Relaxed structures: Cmc21 Ca3Ti2O7(100) on Fd-3m Ge(100)

1 cell of Ca3Ti2O7(100) on 2 of Ge(100), with [001] along [001]; the film is strained by +4.8% and +4.1% in the plane and −3.3% along its normal. The learned potential PET-MAD placed the film on the substrate, for up to three pairs of terminations. DFT then relaxed up to 6 Å on each side of the interface, with the rest of the substrate held and the rest of the film rigid, and the same atoms of each slab alone.

The interface (12 Ca, 32 Ge, 4 H, 28 O and 8 Ti atoms), relaxed in r2SCAN+rVV10:
84
Lattice="4.0008 4.0008 0 -4.0008 4.0008 0 0 0 56" pbc="T T F"
H -1.188 2.007 7.596
H 1.194 2.016 7.591
H -1.188 6.008 7.596
H 1.194 6.016 7.591
Ge 0.005 2.009 8.536
Ge 0.005 6.01 8.536
Ge 0.003 0.008 9.913
Ge 0.003 4.009 9.913
Ge -1.997 4.005 11.322
Ge 2.004 4.005 11.322
Ge -2 2.005 12.743
Ge 2.001 2.005 12.743
Ge 0 2 14.16
Ge 0 6.001 14.16
Ge 0 0 15.575
Ge 0 4.001 15.575
Ge -2 4.001 16.989
Ge 2 4.001 16.989
Ge -2 2 18.404
Ge 2 2 18.404
Ge 0 2 19.818
Ge 0 6.001 19.818
Ge 0 0 21.232
Ge 0 4.001 21.232
Ge -2 4.001 22.647
Ge 2 4.001 22.647
Ge -2 2 24.061
Ge 2 2 24.061
Ge -0.009 1.997 25.425
Ge 0.015 5.999 25.533
Ge 0.014 0.074 26.9
Ge 0.025 3.92 26.894
Ge -1.978 3.986 28.319
Ge 2.017 4.007 28.344
Ge -1.043 5.98 29.597
Ge 1.459 6.005 29.638
O -1.333 5.944 31.477
O -0.506 1.191 31.755
Ca -2.606 3.994 31.83
Ca 1.541 3.97 31.811
O -0.461 3.712 33.108
O 1.17 6.029 33.173
Ti -0.596 1.834 33.419
Ti -0.664 5.821 33.492
O 1.23 1.452 33.805
O 2.956 3.615 33.79
O -1.06 2.038 35.345
Ca -2.813 3.636 35.332
Ca 1.197 3.625 35.34
O -0.401 5.402 35.316
O 1.196 1.467 36.887
O 3.01 3.652 36.89
Ti -0.622 1.816 37.216
Ti -0.626 5.833 37.218
O -0.46 3.677 37.481
O 1.221 6.006 37.486
Ca 1.526 3.855 38.825
Ca -2.585 3.987 38.828
O -0.569 1.294 39.047
O -1.159 5.894 39.049
O -2.569 3.295 40.99
O 0.841 3.893 40.988
Ca -0.585 1.985 41.209
Ca -0.473 5.855 41.211
O 1.541 1.677 42.556
O 3.222 4.005 42.55
Ti -2.622 3.816 42.822
Ti 1.375 3.83 42.819
O 1.01 5.652 43.148
O -0.803 3.467 43.15
Ca -0.797 1.654 44.678
O 1.582 3.39 44.699
O -3.077 4.02 44.699
Ca -0.791 5.655 44.681
O -0.818 3.426 46.25
O 0.974 5.636 46.256
Ti -2.622 3.84 46.603
Ti 1.392 3.83 46.605
O 1.585 1.686 46.883
O 3.234 4.038 46.891
Ca -0.604 2.079 48.124
Ca -0.373 5.845 48.124
O -2.573 3.25 48.373
O 0.793 3.879 48.372

The strained slab of Cmc21 Ca3Ti2O7(100) alone (12 Ca, 28 O and 8 Ti atoms), relaxed in r2SCAN+rVV10:
48
Lattice="4.0008 4.0008 0 -4.0008 4.0008 0 0 0 30.24" pbc="T T F"
O -0.566 1.243 6.765
O -1.209 5.885 6.765
Ca 1.631 3.843 7.01
Ca -2.61 4.083 7.011
O -0.389 3.692 8.249
O 1.241 6.062 8.245
Ti -0.625 1.842 8.532
Ti -0.608 5.828 8.532
O 1.183 1.415 8.892
O 2.964 3.635 8.89
O -1.059 2.047 10.434
O -0.399 5.4 10.435
Ca -2.822 3.64 10.46
Ca 1.187 3.626 10.458
O 1.197 1.467 11.988
O 3.01 3.653 11.991
Ti -0.621 1.817 12.317
Ti -0.625 5.833 12.319
O -0.459 3.677 12.583
O 1.222 6.007 12.587
Ca 1.527 3.856 13.926
Ca -2.584 3.987 13.929
O -0.568 1.294 14.148
O -1.159 5.894 14.15
O -2.569 3.295 16.091
O 0.842 3.893 16.089
Ca -0.584 1.985 16.31
Ca -0.472 5.856 16.312
O 1.542 1.677 17.658
O 3.223 4.005 17.651
Ti -2.621 3.816 17.923
Ti 1.375 3.831 17.921
O 1.011 5.653 18.249
O -0.802 3.468 18.251
Ca -0.797 1.654 19.78
O 1.583 3.39 19.8
O -3.076 4.02 19.8
Ca -0.79 5.655 19.782
O -0.817 3.426 21.351
O 0.974 5.637 21.357
Ti -2.621 3.84 21.705
Ti 1.393 3.83 21.706
O 1.585 1.686 21.984
O 3.235 4.038 21.992
Ca -0.603 2.079 23.225
Ca -0.373 5.846 23.226
O -2.572 3.25 23.474
O 0.794 3.879 23.473
